Relaxed crystal structures

TiFe2B4 (Immm), relaxed in r2SCAN:
{"group": "Immm", "cell": {"a": 2.978, "b": 3.079, "c": 12.726}, "sites": [["Ti", "2a", 0, 0, 0], ["Fe", "4j", 0.5, 0, 0.1889], ["B", "4i", 0, 0, 0.4309], ["B", "4j", 0.5, 0, 0.3582]]}
